Relaxed surfaces of Rh5Tl2O10 (P21/m)

Miller indices refer to the conventional cell with roughly a = 5.3 Å, b = 12.8 Å, c = 8.1 Å, beta = 109.1°. A slab's termination, or an adsorbate's site, needn't be the most stable one. Unless it was free, the lattice is the bulk crystal's, which may come from another functional.

A (010) slab with O added as an adsorbate (41 O, 20 Rh and 8 Tl atoms), relaxed in RPBE with the first 46 atoms held:
69
Lattice="8.2586 0 0 -3.5386 10.1835 0 0 0 27.8471" pbc="T T F"
Tl 7.662 1.562 6.339
Tl 1.183 6.206 6.322
O 6.507 0.356 8.303
O 1.157 1.368 8.312
O 7.082 3.37 8.315
O 1.751 4.439 8.324
O -0.558 6.445 8.334
O 2.341 7.435 8.309
O 4.138 2.368 8.375
O 4.744 5.44 8.351
O -2.953 8.496 8.377
O 0 9.512 8.351
Rh 0 0 9.328
Rh 2.949 1.019 9.292
Rh 5.892 2.035 9.32
Rh 0.586 3.062 9.321
Rh 3.548 4.085 9.262
Rh -1.766 5.089 9.294
Rh 4.132 7.123 9.286
Rh -1.174 8.159 9.286
Rh 1.764 9.16 9.267
Rh 1.182 6.109 9.391
O 4.709 0.662 10.26
O -0.591 1.711 10.293
O 2.366 2.734 10.255
O 5.303 3.743 10.279
O -0.016 4.737 10.307
O 2.97 5.765 10.295
O 5.897 6.793 10.254
O 0.592 7.841 10.288
O 3.535 8.82 10.279
O -1.772 9.836 10.286
Tl -0.926 3.357 12.689
Tl 3.287 4.106 12.673
Tl -2.695 8.448 12.658
Tl 1.518 9.198 12.674
O -1.785 9.829 15.04
O 4.739 0.673 15.052
O 7.667 1.701 15.093
O 2.361 2.75 15.059
O 5.304 3.728 15.068
O -0.003 4.745 15.061
O 2.94 5.753 15.087
O -2.361 6.803 15.055
O 0.596 7.826 15.092
O 3.534 8.834 15.068
Rh -0.007 0.024 16.04
Rh 2.956 1.021 15.984
Rh 6.487 5.094 16.019
Rh 4.111 7.105 16.043
Rh -1.161 8.148 16.023
Rh 5.893 2.038 16.066
Rh 0.591 3.07 16.067
Rh 3.536 4.061 16.087
Rh 1.176 6.105 16.061
Rh 1.781 9.176 16.094
O 6.508 0.358 16.992
O 1.201 1.352 17.018
O 4.115 2.346 16.987
O 7.07 3.414 16.981
O 1.764 4.416 16.99
O 4.729 5.434 17.049
O -0.599 6.454 17.022
O 2.363 7.45 16.968
O -0.019 9.521 17.023
O -2.935 8.481 17.06
O -2.828 8.466 18.51
Tl 2.171 0.303 19.23
Tl 6.014 6.065 19.252

A (010) slab with O added as an adsorbate (41 O, 20 Rh and 8 Tl atoms), relaxed in RPBE with the first 46 atoms held:
69
Lattice="8.2586 0 0 -3.5386 10.1835 0 0 0 27.8471" pbc="T T F"
Tl 7.662 1.562 6.339
Tl 1.183 6.206 6.322
O 6.507 0.356 8.303
O 1.157 1.368 8.312
O 7.082 3.37 8.315
O 1.751 4.439 8.324
O -0.558 6.445 8.334
O 2.341 7.435 8.309
O 4.138 2.368 8.375
O 4.744 5.44 8.351
O -2.953 8.496 8.377
O 0 9.512 8.351
Rh 0 0 9.328
Rh 2.949 1.019 9.292
Rh 5.892 2.035 9.32
Rh 0.586 3.062 9.321
Rh 3.548 4.085 9.262
Rh -1.766 5.089 9.294
Rh 4.132 7.123 9.286
Rh -1.174 8.159 9.286
Rh 1.764 9.16 9.267
Rh 1.182 6.109 9.391
O 4.709 0.662 10.26
O -0.591 1.711 10.293
O 2.366 2.734 10.255
O 5.303 3.743 10.279
O -0.016 4.737 10.307
O 2.97 5.765 10.295
O 5.897 6.793 10.254
O 0.592 7.841 10.288
O 3.535 8.82 10.279
O -1.772 9.836 10.286
Tl -0.926 3.357 12.689
Tl 3.287 4.106 12.673
Tl -2.695 8.448 12.658
Tl 1.518 9.198 12.674
O -1.785 9.829 15.04
O 4.739 0.673 15.052
O 7.667 1.701 15.093
O 2.361 2.75 15.059
O 5.304 3.728 15.068
O -0.003 4.745 15.061
O 2.94 5.753 15.087
O -2.361 6.803 15.055
O 0.596 7.826 15.092
O 3.534 8.834 15.068
Rh 2.967 1.018 15.981
Rh -1.771 5.104 16.015
Rh 1.173 6.094 16.048
Rh 4.118 7.132 16.031
Rh -1.195 8.143 16.017
Rh 0.031 0.035 16.067
Rh 5.936 2.061 16.06
Rh 0.611 3.083 16.064
Rh 3.537 4.075 16.084
Rh 1.728 9.128 16.131
O 1.246 1.37 16.943
O 4.14 2.356 17.042
O -1.176 3.444 16.956
O 1.778 4.427 17.016
O 4.742 5.453 17.042
O -0.62 6.454 17.035
O 2.338 7.411 16.975
O -2.93 8.472 17.034
O -0.061 9.49 17.03
O 6.876 0.777 17.368
O 2.458 9.956 17.837
Tl 5.837 6.747 19.02
Tl 3.913 0.882 19.149

A (010) slab (40 O, 20 Rh and 8 Tl atoms), relaxed in RPBE with the first 46 atoms held:
68
Lattice="8.2586 0 0 -3.5386 10.1835 0 0 0 27.8471" pbc="T T F"
Tl 7.662 1.562 6.339
Tl 1.183 6.206 6.322
O 6.507 0.356 8.303
O 1.157 1.368 8.312
O 7.082 3.37 8.315
O 1.751 4.439 8.324
O -0.558 6.445 8.334
O 2.341 7.435 8.309
O 4.138 2.368 8.375
O 4.744 5.44 8.351
O -2.953 8.496 8.377
O 0 9.512 8.351
Rh 0 0 9.328
Rh 2.949 1.019 9.292
Rh 5.892 2.035 9.32
Rh 0.586 3.062 9.321
Rh 3.548 4.085 9.262
Rh -1.766 5.089 9.294
Rh 4.132 7.123 9.286
Rh -1.174 8.159 9.286
Rh 1.764 9.16 9.267
Rh 1.182 6.109 9.391
O 4.709 0.662 10.26
O -0.591 1.711 10.293
O 2.366 2.734 10.255
O 5.303 3.743 10.279
O -0.016 4.737 10.307
O 2.97 5.765 10.295
O 5.897 6.793 10.254
O 0.592 7.841 10.288
O 3.535 8.82 10.279
O -1.772 9.836 10.286
Tl -0.926 3.357 12.689
Tl 3.287 4.106 12.673
Tl -2.695 8.448 12.658
Tl 1.518 9.198 12.674
O -1.785 9.829 15.04
O 4.739 0.673 15.052
O 7.667 1.701 15.093
O 2.361 2.75 15.059
O 5.304 3.728 15.068
O -0.003 4.745 15.061
O 2.94 5.753 15.087
O -2.361 6.803 15.055
O 0.596 7.826 15.092
O 3.534 8.834 15.068
Rh 2.952 1.017 15.956
Rh -1.772 5.097 15.988
Rh -1.189 8.152 16.047
Rh 0.003 0.001 16.05
Rh 5.898 2.03 16.057
Rh 0.597 3.066 16.057
Rh 3.54 4.07 16.08
Rh 1.18 6.115 16.052
Rh 4.128 7.125 16.054
Rh 1.776 9.172 16.085
O 6.506 0.349 16.988
O 1.215 1.354 17.017
O 4.11 2.338 17.034
O -1.185 3.412 17.031
O 1.77 4.42 16.985
O 4.743 5.432 17.044
O -0.603 6.445 17.035
O 2.366 7.46 16.981
O 5.304 8.485 16.973
O -0.02 9.531 17.033
Tl 2.914 0.965 19.027
Tl -1.734 5.137 19.036

A (010) slab with Cl added as an adsorbate (1 Cl, 40 O, 20 Rh and 8 Tl atoms), relaxed in RPBE with the first 46 atoms held:
69
Lattice="8.2586 0 0 -3.5386 10.1835 0 0 0 27.8471" pbc="T T F"
Tl 7.662 1.562 6.339
Tl 1.183 6.206 6.322
O 6.507 0.356 8.303
O 1.157 1.368 8.312
O 7.082 3.37 8.315
O 1.751 4.439 8.324
O -0.558 6.445 8.334
O 2.341 7.435 8.309
O 4.138 2.368 8.375
O 4.744 5.44 8.351
O -2.953 8.496 8.377
O 0 9.512 8.351
Rh 0 0 9.328
Rh 2.949 1.019 9.292
Rh 5.892 2.035 9.32
Rh 0.586 3.062 9.321
Rh 3.548 4.085 9.262
Rh -1.766 5.089 9.294
Rh 4.132 7.123 9.286
Rh -1.174 8.159 9.286
Rh 1.764 9.16 9.267
Rh 1.182 6.109 9.391
O 4.709 0.662 10.26
O -0.591 1.711 10.293
O 2.366 2.734 10.255
O 5.303 3.743 10.279
O -0.016 4.737 10.307
O 2.97 5.765 10.295
O 5.897 6.793 10.254
O 0.592 7.841 10.288
O 3.535 8.82 10.279
O -1.772 9.836 10.286
Tl -0.926 3.357 12.689
Tl 3.287 4.106 12.673
Tl -2.695 8.448 12.658
Tl 1.518 9.198 12.674
O -1.785 9.829 15.04
O 4.739 0.673 15.052
O 7.667 1.701 15.093
O 2.361 2.75 15.059
O 5.304 3.728 15.068
O -0.003 4.745 15.061
O 2.94 5.753 15.087
O -2.361 6.803 15.055
O 0.596 7.826 15.092
O 3.534 8.834 15.068
Rh 2.95 1.015 15.993
Rh -1.77 5.1 16.035
Rh 4.127 7.126 16.041
Rh 5.897 2.032 16.058
Rh 0.597 3.061 16.06
Rh 3.539 4.071 16.076
Rh 1.177 6.11 16.052
Rh -1.185 8.151 16.051
Rh 1.775 9.179 16.085
Rh -3.535 10.182 16.054
O 6.507 0.353 16.997
O 1.206 1.352 16.974
O 4.111 2.347 17.029
O -1.183 3.404 16.962
O 1.772 4.417 16.988
O 4.731 5.442 17.04
O -0.594 6.45 16.99
O 2.364 7.462 16.971
O 5.303 8.48 16.982
O -0.014 9.524 16.982
Tl 3.273 1.574 19.524
Tl 5.484 6.027 19.58
Cl 4.342 3.812 20.917

A (010) slab (40 O, 20 Rh and 8 Tl atoms), relaxed in RPBE with the first 46 atoms held:
68
Lattice="8.2586 0 0 -3.5386 10.1835 0 0 0 27.8471" pbc="T T F"
Tl 7.662 1.562 6.339
Tl 1.183 6.206 6.322
O 6.507 0.356 8.303
O 1.157 1.368 8.312
O 7.082 3.37 8.315
O 1.751 4.439 8.324
O -0.558 6.445 8.334
O 2.341 7.435 8.309
O 4.138 2.368 8.375
O 4.744 5.44 8.351
O -2.953 8.496 8.377
O 0 9.512 8.351
Rh 0 0 9.328
Rh 2.949 1.019 9.292
Rh 5.892 2.035 9.32
Rh 0.586 3.062 9.321
Rh 3.548 4.085 9.262
Rh -1.766 5.089 9.294
Rh 4.132 7.123 9.286
Rh -1.174 8.159 9.286
Rh 1.764 9.16 9.267
Rh 1.182 6.109 9.391
O 4.709 0.662 10.26
O -0.591 1.711 10.293
O 2.366 2.734 10.255
O 5.303 3.743 10.279
O -0.016 4.737 10.307
O 2.97 5.765 10.295
O 5.897 6.793 10.254
O 0.592 7.841 10.288
O 3.535 8.82 10.279
O -1.772 9.836 10.286
Tl -0.926 3.357 12.689
Tl 3.287 4.106 12.673
Tl -2.695 8.448 12.658
Tl 1.518 9.198 12.674
O -1.785 9.829 15.04
O 4.739 0.673 15.052
O 7.667 1.701 15.093
O 2.361 2.75 15.059
O 5.304 3.728 15.068
O -0.003 4.745 15.061
O 2.94 5.753 15.087
O -2.361 6.803 15.055
O 0.596 7.826 15.092
O 3.534 8.834 15.068
Rh 2.951 1.018 15.956
Rh -1.769 5.092 16.02
Rh 4.122 7.126 16.026
Rh -1.183 8.154 16.026
Rh 5.902 2.032 16.061
Rh 0.594 3.067 16.061
Rh 3.534 4.068 16.08
Rh 1.179 6.111 16.055
Rh 1.779 9.176 16.085
Rh -3.535 10.181 16.052
O 6.513 0.348 16.994
O 1.211 1.353 17.015
O 4.11 2.342 17.037
O -1.183 3.404 16.97
O 1.769 4.42 16.993
O 4.737 5.447 17.045
O -0.612 6.46 17.035
O 2.368 7.46 16.973
O 5.312 8.46 17.03
O -0.017 9.531 17.026
Tl 2.955 1.107 19.024
Tl 5.88 6.668 19.007
